Relaxed structures: Fm-3m LiF(100) on Fd-3m MgAl2O4(110)

6 cells of LiF(100) on 1 of MgAl2O4(110), with [011] along [1-10]; the film is strained by +1.6% and −4.2% in the plane and +1.0% along its normal. The learned potential PET-MAD placed the film on the substrate, for up to three pairs of terminations. DFT then relaxed up to 6 Å on each side of the interface, with the rest of the substrate held and the rest of the film rigid, and the same atoms of each slab alone.

The interface (28 Al, 54 F, 54 Li, 14 Mg and 56 O atoms), relaxed in r2SCAN+rVV10:
206
Lattice="5.7005 0 0 0 8.0617 0 0 0 51.2" pbc="T T F"
O 3.697 4.549 6.589
O 2.929 1.198 6.794
Al 3.006 3.001 6.922
Mg 5.477 4.125 7.841
Mg 2.95 5.984 7.788
O 1.476 2.97 7.852
O 1.402 7.169 7.997
Al 1.571 0.89 8.068
O 4.378 7.204 8.105
Al 4.166 0.88 8.21
O 4.21 2.736 8.253
O 0.067 0.906 9.129
Al 0.059 6.991 9.281
O 2.78 1.151 9.411
O 2.862 4.902 9.536
O 0.004 5.119 9.509
Al 2.868 3.035 9.556
Mg 0.008 1.99 10.793
Al 1.419 5.048 10.816
Al 4.286 5.063 10.83
O 1.259 6.923 10.821
O 4.456 6.942 10.841
O 1.563 3.14 10.85
O 4.139 3.13 10.902
Mg 2.849 7.974 10.896
O 2.85 4.93 12.104
O 0 5.147 12.104
Al 2.85 3.023 12.257
Al 0 7.054 12.257
O 0 0.899 12.411
O 2.85 1.116 12.411
Al 1.425 1.008 13.682
Al 4.275 1.008 13.682
O 1.578 2.915 13.682
O 4.122 2.915 13.682
Mg 0 4.031 13.682
Mg 2.85 6.046 13.682
O 1.272 7.162 13.682
O 4.429 7.162 13.682
O 0 0.899 14.954
O 2.85 1.116 14.954
Al 2.85 3.023 15.108
Al 0 7.054 15.108
O 2.85 4.93 15.261
O 0 5.147 15.261
Mg 2.85 0 16.533
Mg 0 2.015 16.533
O 1.578 3.131 16.533
O 4.122 3.131 16.533
Al 1.425 5.039 16.533
Al 4.275 5.039 16.533
O 1.272 6.946 16.533
O 4.429 6.946 16.533
O 2.85 4.93 17.805
O 0 5.147 17.805
Al 2.85 3.023 17.958
Al 0 7.054 17.958
O 0 0.899 18.111
O 2.85 1.116 18.111
Al 1.425 1.008 19.383
Al 4.275 1.008 19.383
O 1.578 2.915 19.383
O 4.122 2.915 19.383
Mg 0 4.031 19.383
Mg 2.85 6.046 19.383
O 1.272 7.162 19.383
O 4.429 7.162 19.383
O 0 0.899 20.655
O 2.85 1.116 20.655
Al 2.85 3.023 20.808
Al 0 7.054 20.808
O 2.85 4.93 20.961
O 0 5.147 20.961
O 1.564 3.141 22.223
O 4.132 3.133 22.184
Al 1.422 5.044 22.247
Al 4.285 5.056 22.236
O 4.459 6.942 22.232
Mg 2.852 7.976 22.161
Mg 0.005 1.997 22.272
O 1.262 6.924 22.251
O 2.861 4.911 23.522
O 2.798 1.138 23.65
Al 2.854 3.037 23.556
O 0.005 5.118 23.555
Al 0.062 6.991 23.789
O 0.086 0.91 23.934
Al 4.182 0.895 24.856
O 4.191 2.733 24.852
Al 1.597 0.884 24.986
O 4.399 7.218 24.977
O 1.404 7.163 25.088
O 1.512 2.973 25.182
Mg 5.476 4.104 25.209
Mg 2.969 5.991 25.218
O 2.964 1.164 26.256
Al 2.973 3.017 26.252
O 3.773 4.603 26.393
F 2.384 3.045 28.018
Li 3.945 4.609 28.273
F 5.278 0.388 28.536
Li 3.835 1.581 28.537
F 5.291 3.064 28.455
Li 3.834 7.123 28.542
Li 0.964 1.674 28.594
Li 0.97 4.487 28.63
F 2.396 5.778 28.594
F 5.325 5.81 28.607
Li 1.009 7.122 28.571
F 2.383 0.377 28.739
F 3.839 1.766 30.54
Li 5.246 3.097 30.504
F 1.023 4.398 30.545
Li 2.442 5.781 30.541
Li 2.414 0.382 30.605
Li 5.276 0.388 30.57
F 1.001 1.78 30.557
F 3.838 4.413 30.552
Li 5.263 5.78 30.559
F 0.985 7.113 30.628
F 3.863 7.118 30.602
Li 2.447 3.095 30.698
F 2.428 0.414 32.586
F 5.275 0.413 32.585
Li 0.988 1.749 32.587
Li 3.864 1.746 32.592
F 2.429 3.091 32.596
F 5.276 3.094 32.576
Li 0.994 4.441 32.585
Li 3.861 4.444 32.583
F 2.429 5.771 32.584
F 5.278 5.77 32.587
Li 1 7.116 32.581
Li 3.853 7.118 32.58
Li 2.43 0.408 34.591
Li 5.28 0.408 34.591
F 1.005 1.752 34.591
F 3.855 1.752 34.591
Li 2.43 3.095 34.591
Li 5.28 3.095 34.591
F 1.005 4.439 34.591
F 3.855 4.439 34.591
Li 2.43 5.783 34.591
Li 5.28 5.783 34.591
F 1.005 7.126 34.591
F 3.855 7.126 34.591
F 2.43 0.408 36.593
F 5.28 0.408 36.593
Li 1.005 1.752 36.593
Li 3.855 1.752 36.593
F 2.43 3.095 36.593
F 5.28 3.095 36.593
Li 1.005 4.439 36.593
Li 3.855 4.439 36.593
F 2.43 5.783 36.593
F 5.28 5.783 36.593
Li 1.005 7.126 36.593
Li 3.855 7.126 36.593
Li 2.43 0.408 38.596
Li 5.28 0.408 38.596
F 1.005 1.752 38.596
F 3.855 1.752 38.596
Li 2.43 3.095 38.596
Li 5.28 3.095 38.596
F 1.005 4.439 38.596
F 3.855 4.439 38.596
Li 2.43 5.783 38.596
Li 5.28 5.783 38.596
F 1.005 7.126 38.596
F 3.855 7.126 38.596
F 2.43 0.408 40.599
F 5.28 0.408 40.599
Li 1.005 1.752 40.599
Li 3.855 1.752 40.599
F 2.43 3.095 40.599
F 5.28 3.095 40.599
Li 1.005 4.439 40.599
Li 3.855 4.439 40.599
F 2.43 5.783 40.599
F 5.28 5.783 40.599
Li 1.005 7.126 40.599
Li 3.855 7.126 40.599
Li 2.433 0.409 42.611
Li 5.283 0.409 42.611
F 1.007 1.752 42.604
F 3.857 1.752 42.604
Li 2.433 3.096 42.611
Li 5.283 3.096 42.611
F 1.007 4.439 42.604
F 3.857 4.439 42.604
Li 2.433 5.784 42.611
Li 5.283 5.784 42.611
F 1.007 7.126 42.604
F 3.857 7.126 42.604
F 2.434 0.408 44.642
F 5.284 0.408 44.642
Li 1.006 1.749 44.559
Li 3.856 1.749 44.559
F 2.434 3.095 44.642
F 5.284 3.095 44.642
Li 1.006 4.436 44.559
Li 3.856 4.436 44.559
F 2.434 5.783 44.642
F 5.284 5.783 44.642
Li 1.006 7.124 44.559
Li 3.856 7.124 44.559

The strained slab of Fm-3m LiF(100) alone (54 F and 54 Li atoms), relaxed in r2SCAN+rVV10:
108
Lattice="5.7005 0 0 0 8.0617 0 0 0 30.24" pbc="T T F"
F 2.449 0.43 7.085
F 5.299 0.43 7.085
Li 1.023 1.773 7.143
Li 3.874 1.772 7.144
F 2.449 3.117 7.085
F 5.299 3.117 7.084
Li 1.022 4.46 7.145
Li 3.873 4.459 7.144
F 2.448 5.804 7.085
F 5.298 5.804 7.085
Li 1.023 7.147 7.144
Li 3.873 7.147 7.144
Li 2.447 0.431 9.1
Li 5.298 0.43 9.1
F 1.023 1.774 9.111
F 3.874 1.774 9.111
Li 2.447 3.118 9.098
Li 5.297 3.116 9.102
F 1.023 4.461 9.111
F 3.873 4.461 9.111
Li 2.447 5.804 9.1
Li 5.297 5.804 9.099
F 1.023 7.148 9.111
F 3.873 7.148 9.111
F 2.448 0.431 11.115
F 5.298 0.431 11.115
Li 1.022 1.774 11.116
Li 3.871 1.774 11.115
F 2.448 3.118 11.115
F 5.298 3.118 11.115
Li 1.021 4.462 11.115
Li 3.871 4.462 11.115
F 2.448 5.806 11.115
F 5.298 5.805 11.115
Li 1.021 7.148 11.115
Li 3.871 7.149 11.114
Li 2.447 0.432 13.12
Li 5.297 0.432 13.12
F 1.022 1.775 13.12
F 3.872 1.775 13.12
Li 2.447 3.119 13.12
Li 5.297 3.119 13.12
F 1.022 4.463 13.12
F 3.872 4.463 13.12
Li 2.447 5.806 13.12
Li 5.297 5.806 13.12
F 1.022 7.15 13.12
F 3.872 7.15 13.12
F 2.447 0.432 15.123
F 5.297 0.432 15.123
Li 1.022 1.775 15.123
Li 3.872 1.775 15.123
F 2.447 3.119 15.123
F 5.297 3.119 15.123
Li 1.022 4.463 15.123
Li 3.872 4.463 15.123
F 2.447 5.806 15.123
F 5.297 5.806 15.123
Li 1.022 7.15 15.123
Li 3.872 7.15 15.123
Li 2.447 0.432 17.125
Li 5.297 0.432 17.125
F 1.022 1.775 17.125
F 3.872 1.775 17.125
Li 2.447 3.119 17.125
Li 5.297 3.119 17.125
F 1.022 4.463 17.125
F 3.872 4.463 17.125
Li 2.447 5.806 17.125
Li 5.297 5.806 17.125
F 1.022 7.15 17.125
F 3.872 7.15 17.125
F 2.447 0.432 19.128
F 5.297 0.432 19.128
Li 1.022 1.775 19.128
Li 3.872 1.775 19.128
F 2.447 3.119 19.128
F 5.297 3.119 19.128
Li 1.022 4.463 19.128
Li 3.872 4.463 19.128
F 2.447 5.806 19.128
F 5.297 5.806 19.128
Li 1.022 7.15 19.128
Li 3.872 7.15 19.128
Li 2.45 0.433 21.14
Li 5.3 0.433 21.14
F 1.024 1.775 21.133
F 3.874 1.775 21.133
Li 2.45 3.12 21.14
Li 5.3 3.12 21.14
F 1.024 4.462 21.133
F 3.874 4.462 21.133
Li 2.45 5.807 21.14
Li 5.3 5.807 21.14
F 1.024 7.15 21.133
F 3.874 7.15 21.133
Li 1.023 1.773 23.088
Li 3.873 1.773 23.088
Li 1.023 4.46 23.088
Li 3.873 4.46 23.088
Li 1.023 7.147 23.088
Li 3.873 7.147 23.088
F 2.451 0.432 23.171
F 5.301 0.432 23.171
F 2.451 3.119 23.171
F 5.301 3.119 23.171
F 2.451 5.806 23.171
F 5.301 5.806 23.171
